Relaxed structures from a DFT study of the aqueous cleavage of the Si-Cl bond of Si(OH)3-Cl by OH⁻; 3 further explicit waters

They can include metastable forms and fragments. Learned potentials proposed many of the starting structures.

The reactants' complex (1 Cl, 10 H, 7 O and 1 Si atoms, charge -1, singlet), relaxed in B3LYP-D4 in a continuum of water:
19
pbc="F F F"
O -0.224 0.332 0.288
Si 0.492 -0.728 -0.637
O -0.48 -1.729 -1.497
O 1.548 -1.747 0.094
Cl 1.644 0.335 -2.096
O -2.517 1.346 -0.476
O -2.685 -0.481 -2.488
O 1.082 1.326 2.331
O 3.026 -0.555 2.038
H -1.643 0.972 -0.135
H -1.278 -1.312 -1.915
H 2.14 -1.349 0.783
H -3.16 1.181 0.229
H -2.516 -0.025 -3.327
H -2.725 0.238 -1.804
H 0.536 0.962 1.563
H 0.547 1.171 3.124
H 2.389 0.183 2.227
H 3.824 -0.121 1.698

The products' complex (1 Cl, 10 H, 7 O and 1 Si atoms, charge -1, singlet), relaxed in B3LYP-D4 in a continuum of water:
19
pbc="F F F"
O 1.974 2.92 -0.939
Si 1.087 1.563 -0.715
O 1.529 0.882 0.707
O 1.371 0.538 -1.965
Cl -0.31 -2.074 -1.85
O -0.453 2.101 -0.701
O 0.594 -1.652 1.094
O -2.23 0.096 -0.506
O -1.777 -0.678 2.119
H 2.939 2.849 -0.917
H 1.252 -0.051 0.887
H 0.873 -0.316 -1.984
H -1.164 1.405 -0.628
H 0.347 -1.935 0.178
H 1.172 -2.348 1.444
H -1.75 -0.619 -0.982
H -2.172 -0.172 0.443
H -2.352 -1.39 2.436
H -0.929 -1.12 1.88
